Relaxed structures: P21/c MoO2(10-1) on Fm-3m Li2O(111)

2 cells of MoO2(10-1) on 6 of Li2O(111), with [101] along [1-21]; the film is strained by +0.4% and −0.5% in the plane and +0.0% along its normal. The learned potential PET-MAD placed the film on the substrate, for up to three pairs of terminations. DFT then relaxed up to 6 Å on each side of the interface, with the rest of the substrate held and the rest of the film rigid, and the same atoms of each slab alone.

The interface (84 Li, 20 Mo and 82 O atoms), relaxed in r2SCAN+rVV10:
186
Lattice="0 5.5906 0 -9.6832 0 0 0 0 44.8" pbc="T T F"
Li -9.681 1.861 6.711
Li -6.454 1.861 6.711
Li -3.226 1.861 6.711
Li -8.067 4.657 6.711
Li -4.84 4.657 6.711
Li -1.612 4.657 6.711
O -8.067 2.794 7.338
O -4.839 2.794 7.338
O -1.611 2.794 7.338
O -9.681 5.589 7.338
O -6.453 5.589 7.338
O -3.225 5.589 7.338
Li -8.065 0.932 7.997
Li -4.837 0.932 7.997
Li -1.61 0.932 7.997
Li -9.679 3.727 7.997
Li -6.451 3.727 7.997
Li -3.223 3.727 7.997
Li -8.069 2.793 9.309
Li -4.841 2.793 9.309
Li -1.614 2.793 9.309
Li -6.455 5.588 9.309
Li -3.227 5.588 9.309
Li 0 5.588 9.309
O -8.065 0.931 9.966
O -4.837 0.931 9.966
O -1.609 0.931 9.966
O -9.678 3.726 9.966
O -6.451 3.726 9.966
O -3.223 3.726 9.966
Li -9.682 1.862 10.613
Li -6.454 1.862 10.613
Li -3.227 1.862 10.613
Li -8.068 4.657 10.613
Li -4.84 4.657 10.613
Li -1.613 4.657 10.613
Li -8.069 0.932 11.918
Li -4.842 0.932 11.918
Li -1.614 0.932 11.918
Li -6.455 3.727 11.918
Li -3.228 3.727 11.918
Li 0 3.727 11.918
O -6.455 1.864 12.577
O -3.228 1.864 12.577
O 0 1.864 12.577
O -8.069 4.659 12.577
O -4.842 4.659 12.577
O -1.614 4.659 12.577
Li -6.455 0 13.236
Li -3.228 0 13.236
Li 0 0 13.236
Li -8.069 2.795 13.236
Li -4.842 2.795 13.236
Li -1.614 2.795 13.236
Li -6.455 1.864 14.553
Li -3.228 1.864 14.553
Li 0 1.864 14.553
Li -8.069 4.659 14.553
Li -4.842 4.659 14.553
Li -1.614 4.659 14.553
O -6.455 0 15.212
O -3.228 0 15.212
O 0 0 15.212
O -8.069 2.795 15.212
O -4.842 2.795 15.212
O -1.614 2.795 15.212
Li -8.069 0.932 15.871
Li -4.842 0.932 15.871
Li -1.614 0.932 15.871
Li -6.455 3.727 15.871
Li -3.228 3.727 15.871
Li 0 3.727 15.871
Li -6.455 0 17.189
Li -3.228 0 17.189
Li 0 0 17.189
Li -8.069 2.795 17.189
Li -4.842 2.795 17.189
Li -1.614 2.795 17.189
O -8.069 0.932 17.848
O -4.842 0.932 17.848
O -1.614 0.932 17.848
O -6.455 3.727 17.848
O -3.228 3.727 17.848
O 0 3.727 17.848
Li -6.455 1.864 18.507
Li -3.228 1.864 18.507
Li 0 1.864 18.507
Li -8.069 4.659 18.507
Li -4.842 4.659 18.507
Li -1.614 4.659 18.507
Li -8.071 0.931 19.831
Li -4.842 0.932 19.828
Li -1.614 0.934 19.825
Li -6.457 3.731 19.823
Li -3.228 3.726 19.829
Li 0 3.728 19.828
O -6.457 1.857 20.473
O -3.226 1.868 20.474
O -0.003 1.865 20.478
O -8.069 4.665 20.481
O -4.845 4.663 20.476
O -1.614 4.652 20.476
Li -3.218 0 21.144
Li -8.06 2.801 21.144
Li -4.86 2.8 21.141
Li -1.609 2.792 21.154
Li -6.454 5.587 21.156
Li -0.016 5.589 21.151
Li -6.46 1.836 22.487
Li -9.666 1.87 22.478
Li -3.244 1.888 22.459
Li -1.625 4.628 22.499
Li -8.083 4.685 22.483
Li -4.823 4.672 22.478
O -3.217 0.002 23.08
O -8.053 2.798 23.073
O -4.863 2.797 23.073
O -1.614 2.786 23.142
O -0.022 5.59 23.102
O -6.45 5.587 23.16
Li -1.637 0.937 23.745
Li -6.461 3.723 23.749
Li -8.112 0.962 23.909
Li -4.78 0.963 23.853
Li -9.633 3.726 23.854
Li -3.284 3.722 23.899
O -8.78 1.184 25.826
O -4.107 1.195 25.776
O -8.977 3.885 25.773
O -3.964 3.903 25.812
Mo -9.208 5.317 27.056
Mo -4.367 5.345 27.058
Mo -4.317 2.545 27.172
Mo -9.158 2.554 27.176
O -5.57 1.141 27.822
O -0.697 1.132 27.831
O -0.729 3.95 27.866
O -5.545 3.955 27.868
O -7.919 5.314 28.357
O -3.074 5.333 28.351
O -2.961 2.549 28.456
O -7.801 2.565 28.457
Mo -6.773 0.98 29.442
Mo -1.928 0.978 29.446
Mo -6.805 4.113 29.533
Mo -1.965 4.111 29.527
O -5.779 2.532 30.378
O -0.936 2.534 30.376
O -5.66 5.377 30.543
O -0.816 5.369 30.54
O -8.099 1.157 30.793
O -3.256 1.157 30.795
O -8.203 4.028 30.917
O -3.366 4.026 30.91
Mo -9.23 2.437 31.81
Mo -4.389 2.437 31.81
Mo -9.144 5.557 31.977
Mo -4.302 5.557 31.977
O -5.295 3.968 32.881
O -0.454 3.968 32.881
O -5.386 1.244 33.044
O -0.545 1.244 33.044
O -7.83 2.587 33.199
O -2.989 2.587 33.199
O -7.72 5.467 33.362
O -2.879 5.467 33.362
Mo -6.728 3.883 34.234
Mo -1.886 3.883 34.234
Mo -6.778 1.401 34.359
Mo -1.936 1.401 34.359
O -5.784 5.389 35.338
O -0.943 5.389 35.338
O -5.701 2.697 35.468
O -0.86 2.697 35.468
O -8.081 4.037 35.703
O -3.24 4.037 35.703
O -8.12 1.283 35.879
O -3.278 1.283 35.879
Mo -9.263 5.385 36.623
Mo -4.421 5.385 36.623
Mo -9.202 2.796 36.77
Mo -4.361 2.796 36.77
O -4.945 1.254 37.759
O -0.103 1.254 37.759
O -9.229 4.155 38.088
O -4.387 4.155 38.088

The strained slab of P21/c MoO2(10-1) alone (20 Mo and 40 O atoms), relaxed in r2SCAN+rVV10:
60
Lattice="0 5.5906 0 -9.6832 0 0 0 0 25.6" pbc="T T F"
O -9.357 3.818 6.626
O -4.515 3.818 6.626
O -8.392 1.147 7.065
O -3.551 1.147 7.065
Mo -9.197 5.216 7.856
Mo -4.355 5.216 7.856
Mo -9.124 2.598 8.079
Mo -4.282 2.598 8.079
O -5.429 1.123 8.782
O -0.587 1.123 8.782
O -5.462 3.97 8.998
O -0.62 3.97 8.998
O -7.903 5.3 9.268
O -3.062 5.3 9.268
O -7.762 2.615 9.38
O -2.921 2.615 9.38
Mo -6.786 1.007 10.326
Mo -1.944 1.007 10.326
Mo -6.816 4.139 10.446
Mo -1.975 4.139 10.446
O -5.818 2.544 11.312
O -0.976 2.544 11.312
O -5.709 5.428 11.495
O -0.868 5.428 11.495
O -8.134 1.177 11.681
O -3.292 1.177 11.681
O -8.236 4.05 11.844
O -3.395 4.05 11.844
Mo -9.252 2.462 12.715
Mo -4.41 2.462 12.715
Mo -9.165 5.582 12.882
Mo -4.323 5.582 12.882
O -5.316 3.993 13.786
O -0.475 3.993 13.786
O -5.408 1.27 13.949
O -0.566 1.27 13.949
O -7.852 2.612 14.104
O -3.01 2.612 14.104
O -7.742 5.492 14.267
O -2.9 5.492 14.267
Mo -6.749 3.908 15.139
Mo -1.907 3.908 15.139
Mo -6.799 1.427 15.264
Mo -1.958 1.427 15.264
O -5.805 5.414 16.243
O -0.964 5.414 16.243
O -5.722 2.722 16.374
O -0.881 2.722 16.374
O -8.102 4.062 16.608
O -3.261 4.062 16.608
O -8.141 1.308 16.784
O -3.299 1.308 16.784
Mo -9.284 5.411 17.528
Mo -4.443 5.411 17.528
Mo -9.224 2.822 17.675
Mo -4.382 2.822 17.675
O -4.966 1.28 18.664
O -0.124 1.28 18.664
O -9.25 4.18 18.993
O -4.408 4.18 18.993
